Relaxed structures from a DFT study of Co on Si's site at the Frank partial of interstitial type in Si (Fd-3m)

They can include metastable forms and reference structures, such as a clean host or a free molecule. Learned potentials proposed many of the starting structures, and made any amorphous part.

The defect in the dipole's cell (CoSi623, net moment 0.9 μB), relaxed in r2SCAN:
624
Lattice="20.0514 -20.3168 -0.0005 20.2121 20.3168 -0.0013 0 0 15.3992" pbc="T T T"
Si 25.357 -12.392 0.022
Si 18.643 -9.762 0.017
Si 14.12 -9.154 -0.001
Si 20.891 -9.017 0.039
Si 14.138 -6.764 0.04
Si 25.58 6.792 0.033
Si 18.803 9.018 0.039
Si 25.585 9.182 -0.002
Si 21.052 9.767 0.016
Si 14.334 12.401 0.023
Si 25.371 -10.048 0.061
Si 27.658 -9.52 0.105
Si 27.652 -7.137 0.123
Si 20.914 -6.668 0.08
Si 29.918 -6.554 0.135
Si 23.191 -5.986 0.103
Si 16.371 -5.894 0.066
Si 23.23 -3.616 0.145
Si 16.386 -3.515 0.119
Si 11.801 -2.81 0.119
Si 18.664 -2.736 0.131
Si 21.053 2.749 0.132
Co 28.062 2.729 0.098
Si 23.337 3.521 0.124
Si 16.46 3.604 0.142
Si 23.348 5.905 0.065
Si 16.502 5.98 0.102
Si 9.777 6.561 0.133
Si 18.782 6.667 0.08
Si 12.044 7.142 0.121
Si 12.038 9.525 0.105
Si 14.324 10.056 0.061
Si 29.925 -4.155 0.183
Si 25.51 -2.923 0.175
Si 18.716 -0.364 0.195
Si 20.993 0.377 0.197
Si 14.171 2.896 0.169
Si 9.759 4.163 0.178
Si 25.508 -0.527 0.298
Si 14.178 0.475 0.281
Si 11.916 -0.293 0.425
Si 27.692 0.369 0.493
Si 8.297 -1.339 1.469
Si 31.346 1.372 1.461
Si 6.01 -1.135 1.594
Si 33.709 -1.105 1.649
Si 33.637 1.159 1.595
Si 19.737 -19.146 1.748
Si 35.821 -1.94 1.736
Si 5.952 1.128 1.656
Si 3.841 1.957 1.737
Si 37.801 1.98 1.729
Si 22.08 18.349 1.729
Si 19.931 19.159 1.746
Si 17.549 -15.994 1.832
Si 6.383 -4.766 1.837
Si 8.502 -3.634 1.837
Si 26.852 3.514 1.815
Si 31.079 3.677 1.758
Si 33.245 4.782 1.807
Si 22.127 16.006 1.832
Si 24.115 -16.059 1.869
Si 19.746 -15.204 1.852
Si 26.442 -13.25 1.946
Si 13.071 -13.206 1.856
Si 19.749 -12.873 1.895
Si 15.256 -12.233 1.882
Si 21.985 -12.147 1.919
Si 15.269 -9.874 1.921
Si 10.809 -9.569 1.885
Si 17.497 -9.02 1.945
Si 10.857 -7.19 1.885
Si 33.322 -4.729 1.899
Si 35.619 -4.243 1.868
Si 6.361 4.74 1.899
Si 26.751 5.988 1.925
Si 28.839 7.217 1.865
Si 22.201 9.025 1.944
Si 28.889 9.597 1.884
Si 24.428 9.886 1.92
Si 17.705 12.153 1.919
Si 24.432 12.244 1.884
Si 19.94 12.881 1.895
Si 26.613 13.224 1.862
Si 13.25 13.26 1.948
Si 19.932 15.213 1.852
Si 28.74 -10.439 2.034
Si 22.006 -9.812 1.962
Si 24.282 -9.187 1.989
Si 30.997 -7.492 2.045
Si 24.303 -6.825 2.025
Si 17.517 -6.657 1.988
Si 12.979 -6.029 1.969
Si 19.778 -5.884 2.009
Si 12.969 -3.592 2.034
Si 24.536 2.731 2.021
Si 19.927 5.891 2.007
Si 13.112 6.208 2.05
Si 22.191 6.663 1.983
Si 15.393 6.826 2.023
Si 8.696 7.497 2.044
Si 15.412 9.19 1.988
Si 17.688 9.817 1.961
Si 10.957 10.444 2.034
Si 26.584 -6.21 2.054
Si 26.618 -3.807 2.09
Si 19.812 -3.52 2.053
Si 22.099 -2.793 2.072
Si 15.23 -2.734 2.051
Si 22.123 -0.416 2.131
Si 17.575 0.423 2.127
Si 17.605 2.799 2.07
Si 10.795 3.157 2.138
Si 19.897 3.527 2.051
Si 13.075 3.801 2.085
Si 28.897 -3.162 2.15
Si 15.308 -0.339 2.178
Si 24.389 0.336 2.175
Si 28.777 -0.736 2.408
Si 10.879 0.719 2.425
Si 8.825 -0.069 3.332
Si 30.827 0.087 3.321
Si 5.031 -1.925 3.541
Si 34.63 1.941 3.537
Si 32.51 -1.575 3.571
Si 2.874 -1.158 3.644
Si 36.788 1.175 3.642
Si 7.153 1.597 3.575
Si 20.752 -18.343 3.677
Si 36.828 -1.14 3.658
Si 2.839 1.156 3.662
Si 34.468 4.234 3.726
Si 18.916 18.354 3.675
Si 20.825 -16 3.772
Si 23.043 -15.263 3.797
Si 16.436 -15.23 3.753
Si 16.423 -12.908 3.803
Si 23.076 -12.949 3.841
Si 18.637 -12.101 3.824
Si 11.954 -10.231 3.811
Si 14.114 -9.164 3.85
Si 9.708 -6.538 3.799
Si 5.179 -4.215 3.752
Si 9.728 -4.147 3.786
Si 32.243 -3.867 3.821
Si 7.444 3.883 3.821
Si 29.952 4.162 3.766
Si 29.98 6.558 3.785
Si 32.115 7.721 3.786
Si 25.592 9.158 3.836
Si 27.741 10.249 3.808
Si 21.052 12.107 3.824
Si 27.785 12.616 3.791
Si 23.264 12.918 3.804
Si 16.614 12.957 3.841
Si 23.224 15.24 3.763
Si 16.638 15.272 3.796
Si 18.856 16.011 3.772
Si 25.357 -12.393 3.872
Si 25.372 -10.049 3.911
Si 18.645 -9.76 3.866
Si 20.894 -9.012 3.89
Si 14.134 -6.771 3.89
Si 20.92 -6.661 3.931
Si 16.368 -5.898 3.917
Si 27.893 2.81 3.905
Si 23.357 3.517 3.945
Si 23.349 5.898 3.905
Si 18.783 6.666 3.928
Si 25.589 6.754 3.856
Si 18.803 9.018 3.889
Si 21.052 9.766 3.865
Si 14.324 10.055 3.911
Si 14.334 12.4 3.873
Si 27.658 -9.522 3.957
Si 27.653 -7.14 3.975
Si 29.92 -6.561 3.989
Si 23.199 -5.973 3.953
Si 29.931 -4.165 4.036
Si 23.243 -3.597 3.994
Si 16.383 -3.518 3.969
Si 25.529 -2.888 4.023
Si 11.8 -2.811 3.969
Si 18.661 -2.738 3.981
Si 18.712 -0.365 4.046
Si 20.988 0.375 4.046
Si 21.064 2.747 3.971
Si 14.172 2.896 4.02
Si 16.46 3.604 3.992
Si 9.759 4.163 4.028
Si 16.502 5.98 3.952
Si 9.778 6.561 3.984
Si 12.044 7.142 3.972
Si 12.039 9.525 3.956
Si 25.521 -0.466 4.132
Si 14.178 0.475 4.131
Si 11.916 -0.294 4.275
Si 27.786 0.295 4.276
Si 8.297 -1.339 5.319
Si 31.368 1.352 5.313
Si 6.009 -1.134 5.444
Si 33.656 1.153 5.444
Si 33.72 -1.111 5.497
Si 5.951 1.128 5.505
Si 19.736 -19.146 5.597
Si 35.83 -1.945 5.584
Si 3.84 1.957 5.587
Si 37.799 1.98 5.577
Si 22.079 18.349 5.578
Si 19.93 19.159 5.595
Si 24.114 -16.06 5.719
Si 17.542 -15.994 5.673
Si 19.741 -15.204 5.697
Si 13.075 -13.206 5.708
Si 19.749 -12.873 5.744
Si 15.258 -12.231 5.732
Si 10.808 -9.573 5.735
Si 10.856 -7.193 5.734
Si 6.383 -4.767 5.686
Si 33.325 -4.729 5.748
Si 35.621 -4.246 5.718
Si 8.502 -3.635 5.686
Si 31.176 3.652 5.67
Si 6.36 4.74 5.749
Si 33.294 4.784 5.678
Si 28.84 7.21 5.724
Si 28.887 9.591 5.733
Si 24.435 12.235 5.728
Si 19.94 12.88 5.745
Si 26.613 13.223 5.71
Si 19.932 15.212 5.701
Si 22.127 16.007 5.681
Si 26.442 -13.251 5.796
Si 21.985 -12.145 5.769
Si 15.271 -9.874 5.771
Si 22.008 -9.81 5.811
Si 24.284 -9.183 5.838
Si 17.499 -9.018 5.795
Si 17.518 -6.656 5.838
Si 12.977 -6.03 5.818
Si 26.724 6.035 5.805
Si 22.194 6.658 5.829
Si 22.203 9.021 5.791
Si 15.413 9.19 5.838
Si 17.689 9.816 5.811
Si 24.433 9.873 5.761
Si 17.705 12.152 5.769
Si 13.251 13.26 5.797
Si 28.741 -10.44 5.885
Si 30.999 -7.494 5.898
Si 24.306 -6.819 5.875
Si 26.587 -6.201 5.902
Si 19.78 -5.882 5.859
Si 26.622 -3.794 5.939
Si 12.968 -3.594 5.884
Si 19.814 -3.518 5.902
Si 22.102 -2.788 5.922
Si 15.229 -2.735 5.901
Si 24.478 2.744 5.899
Si 17.611 2.799 5.918
Si 19.905 3.526 5.896
Si 26.735 3.596 5.856
Si 13.077 3.801 5.936
Si 19.929 5.889 5.855
Si 13.113 6.208 5.9
Si 15.395 6.826 5.874
Si 8.696 7.496 5.894
Si 10.957 10.443 5.886
Si 28.9 -3.15 5.995
Si 22.129 -0.411 5.979
Si 15.307 -0.339 6.029
Si 24.396 0.348 6.031
Si 17.574 0.422 5.978
Si 10.796 3.157 5.988
Si 28.809 -0.713 6.281
Si 10.879 0.719 6.275
Si 8.825 -0.068 7.181
Si 30.856 0.087 7.186
Si 5.029 -1.924 7.39
Si 32.527 -1.58 7.423
Si 7.152 1.597 7.425
Si 34.638 1.94 7.391
Si 20.749 -18.343 7.527
Si 2.872 -1.158 7.493
Si 36.83 -1.142 7.509
Si 2.837 1.156 7.511
Si 36.793 1.172 7.493
Si 18.918 18.353 7.526
Si 20.82 -16 7.62
Si 23.04 -15.262 7.645
Si 16.459 -15.228 7.61
Si 9.707 -6.538 7.648
Si 5.178 -4.214 7.6
Si 9.728 -4.147 7.634
Si 29.962 4.166 7.626
Si 34.502 4.233 7.593
Si 29.985 6.559 7.643
Si 32.12 7.721 7.637
Si 27.785 12.615 7.639
Si 23.266 12.914 7.649
Si 23.224 15.237 7.61
Si 16.639 15.271 7.647
Si 18.856 16.01 7.622
Si 16.427 -12.906 7.652
Si 23.076 -12.948 7.691
Si 25.357 -12.392 7.721
Si 18.64 -12.099 7.673
Si 11.955 -10.23 7.661
Si 18.648 -9.758 7.716
Si 14.115 -9.164 7.699
Si 20.896 -9.009 7.739
Si 14.135 -6.771 7.74
Si 32.245 -3.869 7.671
Si 7.444 3.882 7.67
Si 25.573 6.777 7.733
Si 18.805 9.016 7.738
Si 25.585 9.172 7.696
Si 21.055 9.762 7.714
Si 27.742 10.249 7.658
Si 21.053 12.105 7.672
Si 14.335 12.4 7.723
Si 16.615 12.957 7.691
Si 25.372 -10.048 7.76
Si 27.658 -9.518 7.805
Si 27.653 -7.135 7.823
Si 20.922 -6.658 7.78
Si 29.919 -6.553 7.837
Si 23.201 -5.97 7.803
Si 16.369 -5.898 7.766
Si 23.245 -3.593 7.844
Si 16.384 -3.517 7.818
Si 11.8 -2.811 7.819
Si 18.663 -2.737 7.831
Si 21.051 2.749 7.833
Si 27.896 2.826 7.825
Si 23.33 3.527 7.825
Si 16.468 3.603 7.843
Si 23.338 5.907 7.765
Si 16.505 5.979 7.802
Si 9.778 6.561 7.833
Si 18.786 6.664 7.779
Si 12.044 7.142 7.822
Si 12.039 9.524 7.807
Si 14.324 10.056 7.761
Si 29.932 -4.154 7.887
Si 25.531 -2.884 7.874
Si 18.716 -0.365 7.895
Si 20.992 0.377 7.897
Si 14.177 2.896 7.87
Si 9.759 4.163 7.878
Si 25.521 -0.462 7.987
Si 14.179 0.475 7.981
Si 11.917 -0.293 8.125
Si 27.781 0.306 8.136
Si 8.296 -1.338 9.167
Si 31.376 1.356 9.177
Si 6.008 -1.135 9.293
Si 33.663 1.153 9.298
Si 19.735 -19.147 9.449
Si 35.833 -1.945 9.437
Si 33.724 -1.11 9.353
Si 5.95 1.127 9.355
Si 3.839 1.957 9.436
Si 37.799 1.979 9.431
Si 22.079 18.347 9.428
Si 19.93 19.158 9.447
Si 17.55 -15.995 9.532
Si 6.382 -4.764 9.534
Si 8.501 -3.633 9.535
Si 31.187 3.657 9.528
Si 33.304 4.787 9.529
Si 22.128 16.005 9.529
Si 24.112 -16.06 9.567
Si 19.747 -15.204 9.552
Si 26.442 -13.25 9.645
Si 13.08 -13.203 9.559
Si 19.751 -12.872 9.594
Si 15.262 -12.229 9.581
Si 21.986 -12.144 9.618
Si 15.273 -9.872 9.621
Si 10.809 -9.57 9.585
Si 17.501 -9.016 9.644
Si 10.857 -7.191 9.582
Si 33.324 -4.728 9.601
Si 35.621 -4.247 9.569
Si 6.359 4.74 9.598
Si 28.843 7.215 9.58
Si 22.202 9.024 9.646
Si 28.888 9.596 9.583
Si 24.428 9.884 9.618
Si 17.706 12.152 9.619
Si 24.432 12.243 9.58
Si 19.941 12.88 9.594
Si 26.611 13.227 9.557
Si 13.251 13.261 9.647
Si 19.933 15.212 9.551
Si 28.74 -10.44 9.733
Si 22.009 -9.808 9.661
Si 24.285 -9.181 9.687
Si 30.998 -7.489 9.746
Si 24.307 -6.817 9.724
Si 17.52 -6.654 9.687
Si 12.979 -6.029 9.667
Si 19.782 -5.88 9.708
Si 12.969 -3.592 9.733
Si 19.928 5.89 9.71
Si 26.725 6.046 9.67
Si 13.113 6.208 9.749
Si 22.192 6.66 9.691
Si 15.395 6.826 9.723
Si 8.695 7.497 9.742
Si 15.413 9.19 9.687
Si 17.69 9.816 9.661
Si 10.956 10.446 9.734
Si 26.588 -6.198 9.751
Si 26.623 -3.79 9.791
Si 19.816 -3.516 9.752
Si 28.9 -3.141 9.847
Si 22.104 -2.786 9.773
Si 15.23 -2.734 9.75
Si 22.132 -0.408 9.831
Si 17.578 0.423 9.828
Si 24.485 2.75 9.765
Si 17.615 2.799 9.775
Si 10.796 3.157 9.836
Si 19.911 3.527 9.763
Si 26.741 3.61 9.771
Si 13.077 3.801 9.784
Si 15.309 -0.338 9.878
Si 24.399 0.352 9.889
Si 28.804 -0.702 10.146
Si 10.878 0.719 10.124
Si 8.825 -0.069 11.03
Si 30.851 0.098 11.049
Si 5.03 -1.925 11.241
Si 32.521 -1.575 11.274
Si 2.873 -1.159 11.343
Si 36.79 1.173 11.347
Si 7.152 1.597 11.274
Si 34.633 1.941 11.251
Si 20.751 -18.343 11.377
Si 36.83 -1.142 11.362
Si 2.838 1.155 11.361
Si 18.917 18.353 11.377
Si 20.824 -16 11.472
Si 23.043 -15.262 11.496
Si 16.454 -15.229 11.463
Si 16.428 -12.906 11.502
Si 23.076 -12.948 11.54
Si 18.641 -12.099 11.522
Si 11.958 -10.226 11.51
Si 14.117 -9.161 11.548
Si 9.708 -6.534 11.496
Si 5.179 -4.215 11.451
Si 9.728 -4.144 11.483
Si 32.241 -3.865 11.522
Si 7.443 3.882 11.519
Si 29.973 4.173 11.479
Si 34.494 4.234 11.453
Si 29.99 6.568 11.498
Si 32.122 7.727 11.486
Si 25.585 9.181 11.548
Si 27.739 10.261 11.504
Si 21.052 12.108 11.523
Si 27.784 12.624 11.486
Si 23.264 12.918 11.502
Si 16.615 12.957 11.541
Si 23.224 15.241 11.461
Si 16.639 15.272 11.497
Si 18.857 16.01 11.471
Si 25.357 -12.392 11.571
Si 25.372 -10.048 11.609
Si 18.648 -9.758 11.566
Si 20.896 -9.009 11.589
Si 14.136 -6.769 11.589
Si 20.923 -6.658 11.63
Si 16.37 -5.896 11.615
Si 23.348 5.906 11.623
Si 18.783 6.667 11.63
Si 25.577 6.788 11.594
Si 18.803 9.018 11.589
Si 21.052 9.767 11.566
Si 14.324 10.055 11.61
Si 14.335 12.4 11.572
Si 27.659 -9.519 11.654
Si 27.653 -7.136 11.672
Si 29.917 -6.548 11.686
Si 23.201 -5.969 11.652
Si 29.926 -4.147 11.742
Si 23.246 -3.593 11.695
Si 16.386 -3.515 11.668
Si 25.531 -2.882 11.726
Si 11.801 -2.81 11.668
Si 18.664 -2.735 11.681
Si 18.72 -0.362 11.746
Si 21.077 2.752 11.697
Si 27.912 2.843 11.746
Si 14.172 2.896 11.719
Si 23.375 3.525 11.71
Si 16.461 3.604 11.692
Si 9.759 4.163 11.727
Si 16.502 5.98 11.652
Si 9.778 6.561 11.682
Si 12.044 7.142 11.671
Si 12.039 9.525 11.655
Si 25.522 -0.458 11.846
Si 20.998 0.379 11.752
Si 14.178 0.475 11.83
Si 11.917 -0.293 11.974
Si 27.779 0.316 12.008
Si 8.297 -1.338 13.018
Si 31.356 1.376 13.043
Si 6.009 -1.135 13.143
Si 33.714 -1.106 13.206
Si 5.952 1.127 13.205
Si 33.645 1.158 13.154
Si 19.736 -19.146 13.299
Si 35.826 -1.942 13.288
Si 3.841 1.957 13.286
Si 37.8 1.98 13.281
Si 22.08 18.348 13.279
Si 19.931 19.158 13.297
Si 24.114 -16.06 13.418
Si 17.549 -15.995 13.383
Si 19.746 -15.204 13.402
Si 13.082 -13.199 13.408
Si 19.749 -12.873 13.445
Si 15.264 -12.228 13.43
Si 10.812 -9.56 13.432
Si 10.858 -7.184 13.431
Si 6.383 -4.766 13.386
Si 33.323 -4.728 13.449
Si 35.62 -4.245 13.418
Si 8.502 -3.634 13.386
Si 31.148 3.685 13.413
Si 6.361 4.74 13.448
Si 33.287 4.79 13.386
Si 28.842 7.248 13.425
Si 28.89 9.619 13.426
Si 24.431 12.246 13.432
Si 19.94 12.881 13.445
Si 26.613 13.225 13.41
Si 19.933 15.213 13.401
Si 22.128 16.006 13.381
Si 26.442 -13.25 13.495
Si 21.985 -12.146 13.468
Si 15.273 -9.87 13.47
Si 22.007 -9.811 13.511
Si 24.284 -9.185 13.536
Si 17.501 -9.016 13.493
Si 17.52 -6.654 13.536
Si 12.98 -6.026 13.517
Si 26.746 6.05 13.517
Si 22.191 6.664 13.54
Si 22.201 9.027 13.495
Si 15.412 9.19 13.537
Si 17.688 9.817 13.511
Si 24.427 9.888 13.469
Si 17.705 12.153 13.469
Si 13.25 13.261 13.496
Si 28.74 -10.439 13.582
Si 30.997 -7.49 13.594
Si 24.304 -6.822 13.574
Si 26.586 -6.205 13.599
Si 19.782 -5.88 13.558
Si 26.619 -3.801 13.639
Si 12.97 -3.59 13.583
Si 19.817 -3.515 13.601
Si 22.105 -2.785 13.623
Si 15.23 -2.733 13.6
Si 17.607 2.799 13.619
Si 19.898 3.527 13.604
Si 13.075 3.801 13.634
Si 19.927 5.891 13.558
Si 13.112 6.208 13.599
Si 15.393 6.826 13.573
Si 8.696 7.497 13.592
Si 10.956 10.445 13.583
Si 28.89 -3.129 13.701
Si 22.142 -0.405 13.682
Si 15.308 -0.338 13.727
Si 17.576 0.423 13.676
Si 24.576 2.758 13.657
Si 10.794 3.157 13.686
Si 24.414 0.355 13.756
Si 26.901 3.633 13.799
Si 28.745 -0.684 14.041
Si 10.879 0.719 13.974
Si 8.825 -0.069 14.881
Si 30.822 0.086 14.894
Si 5.031 -1.925 15.09
Si 32.506 -1.578 15.121
Si 7.153 1.597 15.124
Si 34.633 1.943 15.096
Si 20.752 -18.342 15.227
Si 2.875 -1.159 15.193
Si 36.828 -1.141 15.211
Si 2.839 1.156 15.211
Si 36.789 1.174 15.195
Si 18.916 18.354 15.227
Si 20.824 -16 15.322
Si 23.043 -15.262 15.346
Si 16.451 -15.229 15.314
Si 9.709 -6.537 15.348
Si 5.18 -4.215 15.302
Si 9.728 -4.146 15.335
Si 34.49 4.235 15.298
Si 29.778 4.257 15.274
Si 30.012 6.608 15.33
Si 32.134 7.751 15.332
Si 27.786 12.62 15.34
Si 23.224 15.241 15.312
Si 16.638 15.273 15.346
Si 18.856 16.011 15.322
Si 16.424 -12.908 15.353
Si 23.076 -12.948 15.391
Si 18.637 -12.102 15.373
Si 11.962 -10.21 15.359
Si 32.241 -3.869 15.37
Si 7.444 3.883 15.37
Si 27.742 10.255 15.359
Si 21.052 12.108 15.373
Si 23.264 12.918 15.354
Si 16.614 12.958 15.391
